Relaxed structures: R-3m CuInO2(11-20) on P4mm BaTiO3(110)

2 cells of CuInO2(11-20) on 3 of BaTiO3(110), with [2-201] along [1-11]; the film is strained by +4.6% and −1.5% in the plane and −0.9% along its normal. The learned potential PET-MAD placed the film on the substrate, for up to three pairs of terminations. DFT then relaxed up to 6 Å on each side of the interface, with the rest of the substrate held and the rest of the film rigid, and the same atoms of each slab alone.

The interface (21 Ba, 28 Cu, 28 In, 119 O and 21 Ti atoms), relaxed in r2SCAN+rVV10:
217
Lattice="4.0379 5.6231 0 -8.0758 5.6231 0 0 0 56" pbc="T T F"
O -6.103 7.019 7.018
O -2.065 7.019 7.018
O 1.973 7.019 7.018
Ba -4.04 5.618 8.039
Ba -0.002 5.618 8.039
Ba -4.04 11.241 8.039
O -4.111 2.929 8.201
O -0.074 2.929 8.201
O -4.111 8.552 8.201
Ti -1.979 2.592 8.282
Ti -6.017 8.215 8.282
Ti -1.979 8.215 8.282
O -6.12 4.353 9.525
O -2.082 4.353 9.525
O 1.956 4.353 9.525
O -2.053 1.456 9.689
O -6.091 7.079 9.689
O -2.053 7.079 9.689
Ba 0.016 2.79 11.038
Ti -5.972 5.542 10.995
Ti -1.935 5.542 10.995
Ti 2.103 5.542 10.995
O -4.129 5.612 10.992
O -0.091 5.612 10.992
O 3.947 5.612 10.992
Ba -4.022 8.413 11.038
Ba 0.016 8.413 11.038
O -2.063 4.217 12.42
O 1.974 4.217 12.42
O -6.101 7.029 12.42
O -2.063 7.029 12.42
O 1.974 7.029 12.42
O -2.063 9.841 12.42
Ti -1.951 2.812 13.826
O -0.085 2.812 13.826
Ba -8.063 5.623 13.826
Ba -4.025 5.623 13.826
Ba 0.013 5.623 13.826
Ti -5.989 8.435 13.826
O -4.123 8.435 13.826
Ti -1.951 8.435 13.826
O -0.085 8.435 13.826
O -2.063 4.217 15.232
O 1.974 4.217 15.232
O -6.101 7.029 15.232
O -2.063 7.029 15.232
O 1.974 7.029 15.232
O -2.063 9.841 15.232
Ba -4.025 2.812 16.638
Ba 0.013 2.812 16.638
Ti -5.989 5.623 16.638
O -4.123 5.623 16.638
Ti -1.951 5.623 16.638
O -0.085 5.623 16.638
Ti 2.087 5.623 16.638
O 3.953 5.623 16.638
Ba -4.025 8.435 16.638
O -2.063 4.217 18.044
O 1.974 4.217 18.044
O -6.101 7.029 18.044
O -2.063 7.029 18.044
O 1.974 7.029 18.044
O -2.063 9.841 18.044
Ti -1.951 2.812 19.449
O -0.085 2.812 19.449
Ba -8.063 5.623 19.449
Ba -4.025 5.623 19.449
Ba 0.013 5.623 19.449
Ti -5.989 8.435 19.449
O -4.123 8.435 19.449
Ti -1.951 8.435 19.449
O -0.085 8.435 19.449
O -6.106 7.078 20.837
O 1.968 7.062 20.816
O -2.067 4.233 20.897
O 1.983 4.252 20.898
O -2.07 7.064 20.857
O -2.065 9.861 20.881
Ba 0.035 2.835 22.206
O -4.133 5.652 22.242
Ba -4.007 8.445 22.201
Ti -5.962 5.581 22.301
Ti -1.953 5.59 22.273
Ti 2.131 5.622 22.286
O -0.131 5.659 22.291
O 3.954 5.656 22.282
Ba -0.018 8.444 22.258
O -2.055 1.579 23.5
O -6.068 7.099 23.634
O -2.113 7.049 23.684
O -6.066 4.366 23.752
O -2.138 4.359 23.773
O 1.905 4.481 23.798
O -4.104 8.729 24.848
Ti -1.901 2.733 24.885
O -0.084 2.941 24.948
Ti -5.926 8.434 24.865
Ti -2.052 8.317 24.988
O -0.17 8.454 25.123
Ba -4.023 5.5 25.34
Ba -0.049 5.658 25.328
Ba -7.938 5.738 25.49
O 2.042 6.995 26.101
O -5.959 7.595 26.429
O -2.505 7.401 26.462
O -2.173 3.99 27.469
In -4.294 7.76 27.821
O -4.027 9.902 27.81
O -4.676 5.565 27.865
In -2.529 1.935 28
Cu -6.339 4.856 28.074
O 1.033 5.454 28.075
Cu -0.578 4.601 28.157
In -3.315 4.899 29.321
O -1.039 1.42 29.422
In 2.636 4.824 29.372
O -5.687 8.274 29.438
Cu 0.672 2.048 29.451
O -3.703 2.73 29.54
O -3.044 7.097 29.463
Cu -1.373 7.76 29.577
O -2.029 4.285 31.005
Cu -6.367 4.855 31.005
Cu -0.315 4.887 31.037
O -4.641 5.457 31.04
O -4.062 9.9 31.025
In -2.312 2.067 31.09
O 1.402 5.489 31.088
In -4.374 7.671 31.057
O -1.01 1.465 32.676
Cu 0.706 2.076 32.675
O -3.63 2.675 32.675
In -3.328 4.882 32.675
In 2.729 4.882 32.675
O -3.029 7.088 32.676
Cu -1.313 7.7 32.675
O -5.649 8.298 32.675
In -2.319 2.07 34.31
O -2.02 4.277 34.31
Cu -6.36 4.888 34.31
Cu -0.303 4.888 34.31
O -4.64 5.487 34.309
O 1.417 5.487 34.309
In -4.338 7.694 34.31
O -4.039 9.9 34.31
O -1.01 1.465 35.945
Cu 0.706 2.076 35.944
O -3.63 2.675 35.944
In -3.328 4.882 35.944
In 2.729 4.882 35.944
O -3.029 7.088 35.945
Cu -1.313 7.7 35.944
O -5.649 8.298 35.944
In -2.319 2.07 37.579
O -2.02 4.277 37.579
Cu -6.36 4.888 37.579
Cu -0.303 4.888 37.579
O -4.64 5.487 37.578
O 1.417 5.487 37.578
In -4.338 7.694 37.579
O -4.039 9.9 37.579
O -1.01 1.465 39.214
Cu 0.706 2.076 39.213
O -3.63 2.675 39.213
In -3.328 4.882 39.213
In 2.729 4.882 39.213
O -3.029 7.088 39.214
Cu -1.313 7.7 39.213
O -5.649 8.298 39.213
In -2.319 2.07 40.848
O -2.02 4.277 40.848
Cu -6.36 4.888 40.848
Cu -0.303 4.888 40.848
O -4.64 5.487 40.847
O 1.417 5.487 40.847
In -4.338 7.694 40.848
O -4.039 9.9 40.848
O -1.01 1.465 42.483
Cu 0.706 2.076 42.482
O -3.63 2.675 42.482
In -3.328 4.882 42.482
In 2.729 4.882 42.482
O -3.029 7.088 42.483
Cu -1.313 7.7 42.482
O -5.649 8.298 42.482
In -2.319 2.07 44.117
O -2.02 4.277 44.117
Cu -6.36 4.888 44.117
Cu -0.303 4.888 44.117
O -4.64 5.487 44.116
O 1.417 5.487 44.116
In -4.338 7.694 44.117
O -4.039 9.9 44.117
In -3.329 4.882 45.711
In 2.728 4.882 45.711
O -1.015 1.474 45.753
Cu 0.708 2.071 45.756
O -3.626 2.664 45.752
O -3.034 7.097 45.753
Cu -1.312 7.694 45.756
O -5.645 8.287 45.752
Cu -6.358 4.88 47.224
Cu -0.301 4.88 47.224
O -1.984 4.245 47.3
O -4.675 5.515 47.3
O 1.382 5.515 47.3
O -4.003 9.868 47.3
In -2.32 2.069 47.475
In -4.339 7.692 47.475
In -3.328 4.881 48.846
In 2.728 4.881 48.846
Cu 0.704 2.073 48.861
Cu -1.315 7.696 48.861
O -0.941 1.27 48.97
O -3.704 2.866 48.963
O -2.959 6.894 48.97
O -5.723 8.489 48.963

The strained slab of R-3m CuInO2(11-20) alone (28 Cu, 28 In and 56 O atoms), relaxed in r2SCAN+rVV10:
112
Lattice="4.0379 5.6231 0 -8.0758 5.6231 0 0 0 34.56" pbc="T T F"
O -1.947 4.08 6.699
O -4.713 5.684 6.7
O 1.344 5.684 6.7
O -3.966 9.703 6.699
In -2.32 2.07 6.848
Cu -6.359 4.882 6.809
Cu -0.302 4.882 6.809
In -4.339 7.693 6.848
In -3.329 4.882 8.207
In 2.728 4.882 8.207
O -0.973 1.434 8.369
Cu 0.709 2.07 8.437
O -3.666 2.707 8.369
O -2.992 7.057 8.369
Cu -1.31 7.694 8.437
O -5.686 8.33 8.369
O -2.025 4.285 9.912
Cu -6.357 4.881 9.902
Cu -0.3 4.881 9.902
O -4.632 5.479 9.913
O 1.425 5.479 9.913
O -4.044 9.908 9.913
In -2.32 2.07 9.973
In -4.339 7.693 9.973
O -1.01 1.465 11.559
Cu 0.707 2.077 11.559
O -3.63 2.675 11.559
In -3.328 4.882 11.559
In 2.729 4.882 11.559
O -3.029 7.088 11.559
Cu -1.313 7.7 11.559
O -5.649 8.299 11.559
In -2.318 2.071 13.194
O -2.019 4.277 13.194
Cu -6.36 4.888 13.194
Cu -0.303 4.888 13.194
O -4.639 5.487 13.193
O 1.418 5.487 13.193
In -4.337 7.694 13.194
O -4.038 9.9 13.194
O -1.01 1.465 14.828
Cu 0.707 2.077 14.828
O -3.63 2.675 14.828
In -3.328 4.882 14.828
In 2.729 4.882 14.828
O -3.029 7.088 14.828
Cu -1.313 7.7 14.828
O -5.649 8.299 14.828
In -2.318 2.071 16.463
O -2.019 4.277 16.463
Cu -6.36 4.888 16.463
Cu -0.303 4.888 16.463
O -4.639 5.487 16.462
O 1.418 5.487 16.462
In -4.337 7.694 16.463
O -4.038 9.9 16.463
O -1.01 1.465 18.097
Cu 0.707 2.077 18.097
O -3.63 2.675 18.097
In -3.328 4.882 18.097
In 2.729 4.882 18.097
O -3.029 7.088 18.097
Cu -1.313 7.7 18.097
O -5.649 8.299 18.097
In -2.318 2.071 19.732
O -2.019 4.277 19.732
Cu -6.36 4.888 19.732
Cu -0.303 4.888 19.732
O -4.639 5.487 19.731
O 1.418 5.487 19.731
In -4.337 7.694 19.732
O -4.038 9.9 19.732
O -1.01 1.465 21.366
Cu 0.707 2.077 21.366
O -3.63 2.675 21.366
In -3.328 4.882 21.366
In 2.729 4.882 21.366
O -3.029 7.088 21.366
Cu -1.313 7.7 21.366
O -5.649 8.299 21.366
In -2.318 2.071 23.001
O -2.019 4.277 23.001
Cu -6.36 4.888 23
Cu -0.303 4.888 23
O -4.639 5.487 23
O 1.418 5.487 23
In -4.337 7.694 23.001
O -4.038 9.9 23.001
O -1.014 1.474 24.636
Cu 0.708 2.071 24.64
O -3.626 2.664 24.636
In -3.328 4.882 24.595
In 2.728 4.882 24.595
O -3.033 7.097 24.636
Cu -1.311 7.694 24.64
O -5.644 8.288 24.636
Cu -6.358 4.88 26.108
Cu -0.301 4.88 26.108
O -1.984 4.245 26.184
O -4.675 5.515 26.184
O 1.382 5.515 26.184
O -4.003 9.868 26.184
In -2.32 2.069 26.359
In -4.338 7.692 26.359
Cu 0.705 2.073 27.745
In -3.328 4.881 27.73
In 2.729 4.881 27.73
Cu -1.314 7.697 27.745
O -3.704 2.867 27.846
O -5.723 8.49 27.846
O -0.94 1.271 27.854
O -2.959 6.894 27.854
